Relaxed structures from a DFT study of Cl substituting for Al at the Σ7 (321)[-111] symmetric tilt grain boundary in CsCl-type RuAl

They can include metastable forms and reference structures, such as a clean host or a free molecule. Learned potentials proposed many of the starting structures, and made any amorphous part.

A bicrystal and its third vector (Al89ClRu90), relaxed in r2SCAN:
180
Lattice="8.6113 -6.4441 0.0011 6.889 6.4441 -0.0079 -0.0109 -0.0185 24.426" pbc="T T T"
Ru 13.763 -1.05 1.206
Ru 3.429 -1.049 1.211
Ru 8.591 -1.045 1.212
Al 6.039 -1.085 1.302
Al 11.206 -1.088 1.292
Al 7.763 5.359 1.289
Ru 8.762 -5.138 2.083
Ru 5.319 1.307 2.077
Ru 10.487 1.306 2.077
Al 2.767 1.306 2.181
Al 7.933 1.308 2.185
Al 13.101 1.307 2.184
Ru 5.099 -2.883 2.718
Ru 10.266 -2.883 2.706
Ru 6.822 3.562 2.708
Al 7.689 -2.852 2.769
Al 4.244 3.592 2.761
Al 9.411 3.593 2.762
Al 4.333 -0.553 3.643
Al 9.501 -0.552 3.643
Al 14.668 -0.551 3.637
Ru 1.739 -0.549 3.628
Ru 6.907 -0.548 3.633
Ru 12.073 -0.547 3.621
Ru 6.961 -4.669 4.467
Al 9.55 -4.678 4.482
Ru 3.517 1.773 4.457
Al 6.109 1.767 4.487
Ru 8.686 1.776 4.462
Al 11.275 1.766 4.488
Ru 3.455 -2.389 5.192
Al 6.021 -2.4 5.172
Ru 8.621 -2.387 5.187
Al 11.188 -2.395 5.155
Ru 5.179 4.056 5.178
Al 7.747 4.051 5.169
Al 2.614 -0.093 6.014
Ru 5.205 -0.09 6.023
Al 7.787 -0.087 6.022
Ru 10.371 -0.087 6.016
Al 12.953 -0.086 6.01
Ru 6.927 6.359 6.013
Ru 10.396 -4.222 6.839
Al 4.381 2.221 6.842
Al 7.822 -4.219 6.86
Ru 6.957 2.22 6.851
Al 9.549 2.224 6.863
Ru 12.116 2.216 6.853
Al 4.324 -1.939 7.587
Ru 6.907 -1.94 7.581
Al 9.486 -1.93 7.579
Ru 12.076 -1.941 7.563
Al 6.049 4.519 7.565
Ru 8.639 4.5 7.591
Al 11.23 0.349 8.408
Al 0.905 0.368 8.394
Ru 3.491 0.363 8.376
Al 6.075 0.36 8.405
Ru 8.656 0.376 8.403
Ru 13.821 0.377 8.396
Al 11.309 -3.743 9.229
Ru 5.271 2.699 9.235
Ru 8.706 -3.755 9.271
Al 6.145 -3.743 9.258
Al 7.868 2.696 9.27
Ru 10.44 2.682 9.287
Al 7.709 -1.494 9.91
Al 12.875 -1.485 9.889
Al 2.575 -1.499 9.958
Ru 5.16 -1.509 10.004
Ru 10.305 -1.516 9.993
Ru 6.893 4.961 9.974
Al 4.429 0.877 10.64
Al 7.836 -5.557 10.728
Al 9.562 0.888 10.733
Ru 1.853 0.896 10.762
Ru 7.008 0.896 10.838
Ru 12.164 0.928 10.807
Al 6.123 3.116 11.709
Al 9.459 -3.43 11.856
Ru 3.439 3.119 11.852
Al 11.214 3.131 11.896
Ru 6.896 -3.374 12.031
Ru 8.668 3.148 12.043
Al 11.27 -0.941 12.139
Al 7.81 5.528 12.149
Al 6.123 -0.985 12.17
Ru 8.671 -1.02 12.208
Ru 13.814 -0.995 12.183
Ru 3.503 -0.887 12.257
Ru 6.919 1.04 13.439
Ru 12.04 1.053 13.419
Cl 4.016 1.439 13.399
Al 7.713 -5.376 13.512
Ru 1.74 1.042 13.483
Al 9.418 1.082 13.504
Ru 4.998 -1.395 14.325
Ru 10.158 -1.316 14.295
Ru 6.699 5.082 14.3
Al 2.355 -1.418 14.382
Al 7.542 -1.328 14.413
Al 12.711 -1.311 14.404
Ru 5.205 2.804 14.858
Al 6.063 -3.622 15.01
Ru 8.615 -3.579 14.951
Al 7.79 2.813 15.019
Ru 10.385 2.832 14.957
Al 11.114 -3.549 15.172
Ru 3.444 0.504 15.758
Ru 13.74 0.518 15.847
Al 0.813 0.522 15.86
Al 6.015 0.487 15.877
Ru 8.588 0.513 15.852
Al 11.156 0.516 15.866
Al 4.206 -1.794 16.733
Ru 6.802 -1.815 16.704
Al 9.38 -1.804 16.728
Ru 11.985 -1.79 16.7
Ru 8.528 4.65 16.679
Al 5.937 4.653 16.714
Al 7.723 -4.084 17.403
Al 4.276 2.35 17.375
Ru 6.842 2.362 17.396
Al 9.442 2.369 17.401
Ru 12.013 2.358 17.415
Ru 10.283 -4.103 17.456
Ru 8.557 -6.387 18.249
Al 2.541 0.055 18.207
Ru 5.101 0.06 18.236
Al 7.69 0.061 18.239
Ru 10.272 0.055 18.242
Al 12.865 0.064 18.248
Al 5.921 -2.251 19.094
Al 11.091 -2.251 19.089
Ru 3.351 -2.248 19.092
Ru 8.519 -2.249 19.09
Ru 5.074 4.188 19.074
Al 7.645 4.186 19.073
Ru 6.841 -4.529 19.813
Al 9.425 -4.546 19.822
Ru 3.399 1.91 19.796
Al 5.99 1.9 19.792
Ru 8.561 1.913 19.8
Al 11.151 1.901 19.8
Ru 1.652 -0.41 20.621
Al 4.243 -0.386 20.635
Ru 6.815 -0.406 20.631
Al 9.406 -0.385 20.634
Ru 11.983 -0.404 20.629
Al 14.574 -0.39 20.624
Ru 5.029 -2.719 21.51
Al 7.599 -2.733 21.495
Ru 10.197 -2.718 21.508
Al 4.154 3.71 21.482
Ru 6.75 3.725 21.499
Al 9.32 3.707 21.484
Al 2.599 1.458 22.123
Al 7.766 1.46 22.126
Al 12.932 1.463 22.131
Ru 8.606 -4.976 22.222
Ru 5.165 1.471 22.208
Ru 10.331 1.468 22.211
Al 7.633 5.52 22.941
Ru 3.296 -0.939 23.023
Al 5.91 -0.925 22.955
Ru 8.466 -0.941 23.026
Al 11.078 -0.925 22.952
Ru 13.632 -0.94 23.018
Al 4.25 -3.087 24.107
Al 9.416 -3.087 24.12
Al 5.972 3.356 24.101
Ru 6.837 -3.123 24.249
Ru 12.004 -3.124 24.24
Ru 8.559 3.322 24.238
Al 7.624 -5.522 24.367
Al 4.182 0.923 24.355
Al 9.345 0.925 24.358
Ru 1.632 0.966 24.409
Ru 6.797 0.967 24.412
Ru 11.961 0.965 24.415
